Relaxed structures: amorphous Al74Si18B8 oxynitride with 34% N

A learned potential made each cell by melting and quenching, and DFT then relaxed it at 0 K.

A cell of the glass, with its volume free (Al30B3N19O37Si8), relaxed in r2SCAN+rVV10:
97
Lattice="10.3247 0 0 0 10.3247 0 0 0 10.3247" pbc="T T T"
O 2.43 4.144 0.057
O 3.837 8.612 0.224
O 8.387 9.226 0.161
Al 9.792 8.042 0.252
Al 6.279 3.164 0.413
Al 3.789 1.66 0.456
N 5.206 0.312 0.618
N 7.351 1.646 0.796
O 2.357 0.76 0.922
Si 0.754 0.991 0.973
B 4.337 9.469 1.124
O 4.648 3.091 1.186
Al 3.857 4.822 1.202
Al 8.943 3.406 1.255
O 7.308 4.285 1.303
B 6.347 0.86 1.444
N 0.449 2.598 1.429
Al 1.273 4.235 1.431
O 9.954 4.974 1.434
O 6.555 7.281 1.428
N 10.096 7.808 1.978
Al 6.731 5.637 2.199
N 0.007 0.247 2.361
N 2.552 4.812 2.523
N 4.311 9.198 2.532
N 4.938 5.78 2.639
Al 5.216 7.602 2.57
Al 9.712 6.183 2.716
O 6.444 0.719 2.873
O 8.825 2.783 3.018
Si 10.293 9.033 3.122
Al 0.081 1.921 3.164
N 7.971 5.962 3.489
Si 3.562 5.522 3.678
Al 7.529 1.878 3.811
O 6.184 8.275 3.93
Al 3.074 8.885 3.884
Al 5.536 9.919 4.018
N 0.471 6.008 4.134
O 6.563 3.275 4.235
N 1.293 8.858 4.169
O 9.062 8.698 4.327
N 3.133 7.032 4.413
Al 7.665 7.542 4.412
O 1.008 2.297 4.686
Al 7.737 4.611 4.735
O 3.927 4.324 4.802
Si 1.45 7.248 4.75
O 3.955 10.035 4.884
O 8.658 1.385 5.101
Al 2.577 3.26 5.378
O 6.26 0.39 5.58
Al 5.449 3.464 5.654
N 9.222 4.294 5.716
Si 0.236 5.318 5.659
Al 9.857 2.602 5.764
O 6.367 5.095 5.895
O 4.03 2.269 5.978
O 1.487 4.385 6.11
N 7.773 7.394 6.225
Al 9.379 8.275 6.153
Al 4.542 0.587 6.286
N 0.592 7.063 6.381
Al 7.726 0.952 6.679
O 6.865 2.634 6.762
Si 6.892 6.234 7.006
O 9.324 9.743 7.096
O 9.427 1.958 7.382
O 1.87 9.931 7.52
B 3.048 9.329 7.849
N 4.316 9.973 7.809
O 3.399 4.444 7.928
O 5.494 6.433 7.874
O 7.926 5.328 7.957
Al 1.285 7.139 8.149
Al 7.455 3.568 8.167
O 2.973 7.888 8.192
Al 0.307 9.941 8.265
O 1.186 2.948 8.365
O 7.198 0.531 8.47
Al 4.866 4.973 8.698
Si 10.08 2.425 8.825
Si 2.63 3.428 8.905
O 0.58 5.759 8.893
Al 5.63 10.125 9.02
N 5.978 3.695 9.108
O 3.475 2.089 9.153
Al 9.267 5.359 9.205
O 0.457 8.421 9.177
Al 4.445 7.536 9.263
O 6.045 8.416 9.281
N 8.967 3.498 9.512
N 10.168 0.874 9.676
Al 8.261 0.557 9.947
O 8.618 6.777 10.028
O 4.358 5.934 10.124
Al 7.282 7.864 10.319

A cell of the glass, with its volume free (Al32B4N20O38Si7), relaxed in r2SCAN+rVV10:
101
Lattice="10.4228 0 0 0 10.4228 0 0 0 10.4228" pbc="T T T"
O 9.578 4.236 0.455
O 8.404 9.83 0.527
B 6.334 1.424 0.641
Si 1.247 0.898 0.723
O 8.79 7.137 0.661
O 0.979 6.114 0.835
O 4.002 8.727 0.811
O 7.652 2.067 0.911
Al 0.96 4.204 0.862
Al 4.57 7.022 0.916
Al 9.757 8.697 0.861
N 2.742 0.148 0.961
O 1.52 2.439 1.252
Al 7.215 6.763 1.371
O 5.443 1.602 1.634
Al 8.377 3.574 1.597
N 0.117 0.066 1.717
Al 8.755 0.772 1.781
O 7.431 5.076 1.986
Si 3.15 9.362 2.143
O 3.492 6.249 2.219
O 5.94 7.488 2.326
Al 1.66 6.578 2.392
O 9.441 2.52 2.564
N 1.819 8.435 2.61
N 1.445 4.505 2.674
Al 2.29 2.888 2.795
O 9.617 8.461 2.92
Al 6.27 1.761 3.133
Si 0.517 9.452 3.059
N 7.746 0.597 3.299
O 3.931 3.343 3.285
O 4.119 9.685 3.337
Al 3.792 5.122 3.611
Al 6.947 5.065 3.839
N 7.096 3.267 3.938
O 0.27 6.373 3.919
Al 8.639 2.215 4.112
O 7.765 6.677 4.139
Al 6.07 7.459 4.107
Si 0.876 4.858 4.211
O 2.096 2.006 4.29
N 5.279 5.813 4.422
Al 9.316 7.471 4.532
O 0.642 10.129 4.493
O 5.358 1.292 4.586
Al 3.809 2.247 4.92
O 10.22 3.825 4.934
Al 4.584 10.118 4.935
Al 7.586 10.224 4.932
N 2.435 5.09 5.003
N 5.98 8.918 5.295
Al 1.553 0.763 5.526
O 8.712 9.003 5.465
N 8.06 1.489 5.747
Al 6.472 2.802 5.72
O 4.787 3.389 5.818
N 3.306 0.486 5.975
Al 5.148 5.174 6.168
O 6.899 4.799 6.271
B 2.535 4.968 6.406
O 9.76 7.066 6.373
Al 0.186 3.337 6.605
B 5.626 8.676 6.752
N 0.698 1.663 6.885
O 1.227 4.72 7.006
Al 9.247 8.679 7.12
N 3.637 5.097 7.343
Al 0.576 6.357 7.334
Si 8.236 1.895 7.377
N 5.455 7.331 7.402
O 5.359 9.847 7.422
O 9.103 3.422 7.52
Al 3.807 0.322 7.748
N 6.749 2.638 7.675
N 0.4 9.484 7.671
Al 7.56 4.317 7.796
N 2.009 7.262 8.017
Si 0.121 0.681 8.145
Al 3.809 6.833 8.143
N 8.846 0.737 8.377
O 3.839 2.015 8.379
O 7.906 8.554 8.416
Al 6.775 7.162 8.731
Si 1.519 8.766 8.716
Al 3.529 3.819 8.871
O 7.812 5.659 8.888
O 0.047 5.993 8.922
Al 5.533 2.257 8.964
N 3.001 9.613 8.999
Al 7.649 10.188 9.382
O 0.771 1.07 9.617
O 5.111 3.836 9.61
Al 1.78 6.168 9.689
N 6.159 0.759 9.833
O 2.06 4.321 9.789
O 3.581 6.528 9.902
Al 9.237 5.771 10.046
O 0.709 8.501 10.138
O 6.137 6.993 10.375
B 3.307 9.719 10.378

A cell of the glass, with its volume free (Al33B3N20O40Si8), relaxed in r2SCAN+rVV10:
104
Lattice="10.3157 0 0 0 10.3157 0 0 0 10.3157" pbc="T T T"
Al 5.559 3.795 0.06
O 4.445 5.213 0.165
Al 8.247 2.479 0.285
Al 2.638 5.28 0.272
Al 7.501 10.057 0.316
Al 9.456 7.488 0.356
Si 2.137 0.41 0.518
Al 5.383 6.661 0.52
O 2.967 1.742 0.686
O 6.828 1.382 0.793
O 0.574 0.889 0.944
O 1.08 5.645 1.065
N 2.832 9.3 1.131
N 8.868 5.998 1.175
Si 4.543 9.455 1.152
O 0.347 8.505 1.297
Al 9.971 4.525 1.412
B 7.622 5.786 1.477
O 5.204 8.047 1.536
O 5.24 2.848 1.584
O 2.775 4.171 1.848
N 6.347 5.624 1.781
B 5.988 1.55 1.929
O 8.772 3.112 1.86
O 8.287 9.879 1.962
O 4.906 0.455 2.056
Al 3.53 2.645 2.074
Al 10.106 10.194 2.193
O 2.861 6.9 2.475
Al 1.727 5.296 2.844
Al 1.679 8.27 2.778
N 6.658 1.489 3.288
N 0.098 4.441 3.294
O 1.204 9.9 3.276
Si 7.89 0.304 3.478
Al 9.448 2.851 3.53
Al 6.198 5.749 3.578
N 9.486 0.96 3.657
O 0.548 7.028 3.685
N 3.569 2.372 4.04
Si 3.508 6.872 4.025
O 5.165 7.133 4.158
Al 9.573 5.819 4.281
N 2.997 5.303 4.369
Al 5.283 1.254 4.457
O 5.492 4.336 4.488
N 7.706 5.798 4.556
N 7.603 9.372 4.595
N 2.662 8.119 4.74
Al 0.572 0.28 4.816
Si 3.893 3.988 4.802
O 4.939 9.905 5.021
O 8.648 3.164 5.127
Al 6.115 8.489 5.066
O 0.799 2.344 5.22
Si 2.425 2.108 5.414
Al 6.984 3.647 5.464
Al 1.004 7.513 5.46
O 0.094 9.049 5.622
Al 3.434 9.363 5.813
N 2.258 0.494 5.946
O 5.864 2.251 5.866
B 7.255 6.081 5.919
O 9.914 6.429 5.951
Al 8.733 9.37 6.015
N 3.277 3.328 6.353
O 6.736 7.309 6.351
O 9.134 0.74 6.475
Al 9.687 2.442 6.496
N 7 4.941 6.828
O 1.598 7.047 7.136
O 3.983 5.709 7.428
N 4.058 8.726 7.419
Al 5.223 2.127 7.521
O 8.028 9.14 7.618
O 8.303 2.713 7.67
Al 2.141 0.761 7.816
O 10.134 4.529 7.794
Al 10.3 6.414 7.758
O 6.254 0.748 7.946
Al 8.009 0.846 7.904
Si 3.438 4.156 7.887
Al 3.155 7.243 7.923
Al 5.651 5.418 7.983
O 3.844 1.135 8.117
N 0.737 2.025 8.074
Al 8.242 4.437 8.232
O 8.571 6.274 8.42
Al 4.886 9.99 8.402
N 5.003 3.658 8.511
Al 7.521 7.69 8.512
Si 0.722 3.563 8.809
N 2.22 4.28 9.026
O 6.045 6.762 9.116
O 0.257 7.444 9.294
N 1.595 10.063 9.273
Al 0.089 0.871 9.457
N 8.647 0.842 9.626
O 2.874 7.058 9.691
O 7.312 3.868 9.829
O 10.066 3.486 10.144
Al 1.647 8.298 10.115
O 7.968 8.376 10.145
O 5.431 9.721 10.058

A cell of the glass, with its volume free (Al30B3N19O37Si8), relaxed in r2SCAN+rVV10:
97
Lattice="10.2948 0 0 0 10.2948 0 0 0 10.2948" pbc="T T T"
O 7.171 3.681 0.094
O 0.545 3.969 0.149
B 2.655 0.948 0.273
Al 7.848 2.096 0.454
Al 3.934 5.719 0.519
O 2.413 6.693 0.453
N 9.733 1.955 0.555
O 1.628 0.116 0.733
Al 2.091 8.449 0.655
O 10.027 6.485 0.764
N 3.985 1.079 0.852
N 4.626 4.019 1.148
O 7.29 8.425 1.13
B 10.169 3.242 1.154
Al 10.147 0.115 1.329
O 7.031 5.725 1.424
Al 6.406 3.919 1.827
N 0.671 8.649 2.001
Si 7.311 7.175 2.136
O 7.275 2.368 2.175
Si 10.232 7.114 2.232
O 4.009 6.189 2.344
N 3.156 8.888 2.346
O 10.072 3.723 2.391
Al 4.224 0.215 2.491
O 9.239 0.522 2.934
Al 4.166 4.511 2.861
O 8.733 7.081 2.851
B 1.777 9.203 2.855
O 6.092 10.183 3.016
Al 7.517 1.001 3.208
O 0.961 6.2 3.188
N 6.169 7.446 3.414
Al 4.106 7.586 3.408
O 2.676 3.943 3.539
Al 0.873 4.245 3.643
N 5.832 4.239 3.66
O 1.501 10.075 3.841
O 3.745 1.191 3.889
Si 6.149 8.964 4.212
Al 0.186 0.847 4.276
Al 6.049 5.891 4.512
Al 2.708 2.498 4.586
O 4.547 9.054 4.64
N 0.855 2.497 4.674
O 7.148 1.646 4.868
O 4.331 6.416 4.936
O 9.936 7.894 4.859
Al 6.842 3.455 5.032
Al 0.811 6.701 4.965
O 0.479 5.013 5.238
N 7.355 9.308 5.315
O 7.389 5.28 5.466
Al 3.913 0.426 5.595
O 9.71 0.318 5.754
Al 9.117 8.918 5.886
Si 6.873 0.444 6.137
N 3.479 2.242 6.198
Al 0.281 3.561 6.155
N 2.022 7.236 6.248
O 5.362 0.419 6.541
Si 3.618 6.534 6.476
N 8.88 3.211 6.644
O 6.208 3.507 6.685
O 2.717 10.269 6.937
Al 9.185 1.479 7.027
Al 7.701 4.533 7.094
N 3.567 4.928 7.084
Al 4.58 3.292 7.194
O 7.756 0.642 7.445
N 4.399 7.672 7.41
O 9.975 8.403 7.48
Al 2.341 1.67 7.553
N 1.284 3.273 7.699
Si 1.127 7.44 7.723
Al 3.334 9.027 8.019
Si 2.204 4.69 8.064
O 0.125 0.986 8.234
O 7.553 5.59 8.407
N 1.023 5.901 8.377
O 4.852 2.387 8.819
Al 5.535 7.849 8.773
Al 0.15 9.59 8.765
O 7.166 8.454 8.871
N 1.724 8.619 8.965
O 4.601 9.453 9.233
Al 0.608 2.46 9.33
N 2.359 1.811 9.485
O 2.939 4.512 9.599
Al 5.235 0.775 9.69
Al 6.844 5.372 9.927
O 5.324 6.415 9.871
Si 7.63 9.361 10.109
Al 3.795 2.954 10.189
Al 0.996 5.708 10.194
O 9.321 9.555 10.17
N 6.962 0.597 10.255

A cell of the glass, with its volume free (Al32B4N20O38Si7), relaxed in r2SCAN+rVV10:
101
Lattice="10.3717 0 0 0 10.3717 0 0 0 10.3717" pbc="T T T"
N 8 6.304 0.131
O 9.406 1.301 0.247
B 0.659 5.552 0.222
Al 8.968 9.85 0.272
Al 2.05 8.1 0.486
Al 5.637 8.982 0.518
O 7.112 9.96 0.55
O 4.384 10.25 0.549
Si 8.016 2.225 0.671
Al 0.097 2.915 0.684
N 8.79 3.719 0.778
Al 4.553 6.259 0.856
O 6.348 4.184 1.074
Al 7.795 5.18 1.472
N 4.88 2.176 1.643
O 0.645 5.484 1.561
O 5.573 7.537 1.574
O 8.951 9.478 2.01
Al 4.361 0.565 2.237
O 7.665 1.644 2.203
N 1.105 2.703 2.212
N 2.423 8.15 2.295
Al 7.354 10.251 2.287
Si 5.417 3.606 2.375
N 4.621 5.242 2.472
O 5.664 9.786 2.823
Al 1.063 4.421 2.886
O 0.613 0.116 3.311
N 7.578 5.854 3.252
Al 5.86 6.972 3.262
B 3.603 4.764 3.397
N 3.039 0.735 3.541
Si 1.439 1.603 3.469
Al 2.071 9.48 3.513
Si 2.665 7.11 3.627
N 6.593 3.57 3.711
N 2.38 5.434 3.697
Al 9.492 9.518 3.698
O 3.93 3.486 3.814
O 10.076 7.822 3.752
O 10.004 4.564 3.948
Al 9.355 6.237 3.929
Al 7.354 1.932 4.133
B 7.068 4.797 4.147
O 7.817 10.362 4.081
O 4.292 7.259 4.234
O 5.75 1.209 4.578
Al 4.125 1.953 4.641
O 6.753 7.966 4.571
Al 6.126 9.759 4.643
N 1.162 2.214 5.024
N 2.082 8.178 4.971
O 8.768 2.13 5.311
Al 10.135 3.352 5.298
O 9.746 9.597 5.531
O 6.999 5.209 5.559
Al 0.284 8.053 5.692
N 9.386 6.582 5.781
Al 7.577 6.981 5.817
Al 3.753 8.087 5.803
N 5.041 9.407 6.136
Al 9.238 0.679 6.428
N 3.705 1.98 6.371
Al 1.835 1.601 6.666
N 10.29 4.362 6.841
B 9.687 5.679 6.906
O 6.421 2.557 7.048
Al 6.373 4.291 6.992
Al 4.256 0.414 7.067
O 4.682 4.719 7.291
O 4.116 7.402 7.401
O 7.047 7.443 7.381
O 2.602 10.345 7.447
O 7.891 0.484 7.521
O 0.302 0.856 7.464
O 0.73 8.23 7.557
Al 5.59 8.397 7.641
Al 3.762 3.254 7.669
O 1.964 2.949 7.92
O 2.237 5.459 8.047
Si 1.087 4.332 8.124
Si 6.784 1.443 8.167
N 9.444 6.179 8.223
Al 1.162 9.857 8.299
O 5.378 0.536 8.451
O 7.23 4.5 8.53
Al 3.784 6.089 8.54
Si 10.202 7.556 8.813
Al 7.652 7.502 9.194
O 4.441 2.885 9.268
O 5.961 8.258 9.343
N 9.097 8.707 9.289
Al 8.733 4.968 9.483
Al 5.928 3.942 9.707
O 4.932 5.415 9.742
N 6.846 2.094 9.79
N 0.503 4.347 9.768
O 1.401 9.465 9.975
O 0.78 6.9 10.089
O 3.367 7.129 10.192
Al 5.027 1.487 10.252

A cell of the glass, with its volume free (Al30B3N19O37Si8), relaxed in r2SCAN+rVV10:
97
Lattice="10.3119 0 0 0 10.3119 0 0 0 10.3119" pbc="T T T"
O 5.879 5.314 0.113
Al 3.637 1.295 0.246
Al 5.774 9.267 0.252
Al 8.337 2.777 0.491
O 2.617 2.649 0.611
O 0.91 4.544 0.598
Al 6.662 6.762 0.68
O 8.695 4.524 0.845
Al 0.894 2.101 0.873
Al 2.576 4.357 0.866
Al 4.286 6.052 0.946
O 5.124 7.591 0.956
O 4.516 0.056 1.229
B 7.455 0.53 1.339
O 9.477 8.771 1.286
Al 1.102 9.189 1.29
N 1.386 0.572 1.668
N 8.097 1.616 1.93
N 6.898 9.605 1.962
O 7.634 6.702 2.129
N 3.577 5.006 2.213
O 0.611 2.928 2.498
Al 8.564 5.211 2.537
Al 8.197 8.42 2.516
O 1.419 8.281 2.752
N 10.21 5.744 2.925
Al 5.26 10.02 2.871
Al 1.522 1.326 3.345
Al 8.736 1.826 3.634
O 3.067 2.341 3.593
Si 0.265 4.201 3.556
Al 3.209 4.107 3.732
N 4.425 8.467 3.659
N 8.765 3.734 3.783
Al 0.399 7.23 3.767
Al 2.618 8.641 4.033
O 9.003 8.089 4.054
N 5.439 0.888 4.25
B 5.308 7.652 4.223
O 2.474 0.051 4.398
O 0.016 1.335 4.387
N 1.524 4.281 4.632
Al 3.741 1.259 4.825
N 6.237 6.899 4.818
O 8.065 0.787 5.042
N 1.733 7.34 5.095
O 3.966 5.113 5.15
Al 7.927 7.359 5.287
Al 8.069 4.156 5.421
Al 2.301 5.603 5.505
Si 6.452 0.672 5.595
O 6.338 4.141 5.65
O 8.69 5.852 5.723
Al 9.844 0.863 6.049
Al 5.414 5.628 6.122
O 5.93 9.61 6.346
O 10.3 9.499 6.351
N 3.682 1.983 6.491
Al 5.246 2.983 6.738
O 9.147 3.647 6.717
O 6.449 1.773 6.767
Al 1.71 7.556 6.909
O 8.047 8.137 6.943
O 0.886 1.76 7.107
O 2.434 5.955 7.251
Al 4.769 8.816 7.328
Al 9.148 5.381 7.415
O 5.377 7.152 7.353
Si 9.551 8.634 7.444
O 2.928 8.752 7.377
O 0.038 7.193 7.52
O 8.882 1.195 7.63
Si 2.464 1.974 7.637
N 5.03 4.461 7.858
Al 9.957 2.773 8.066
Al 6.957 7.273 8.152
Al 3.279 4.84 8.343
N 7.542 5.593 8.27
O 2.296 3.406 8.364
O 10.041 4.555 8.73
O 2.672 0.83 8.946
Si 6.386 4.55 8.964
N 9.472 9.353 8.991
O 4.711 9.243 9.074
Al 2.893 9.373 9.057
Si 8.829 0.656 9.17
N 7.086 3.069 9.483
O 5.022 1.829 9.655
B 6.354 1.861 9.66
N 7.298 8.011 9.843
N 9.803 1.98 9.867
O 3.236 5.51 9.95
N 7.228 0.614 10.065
O 9.724 6.744 10.114
Si 8.986 8.187 10.129
Si 9.965 5.165 10.24
O 1.868 8.601 10.16
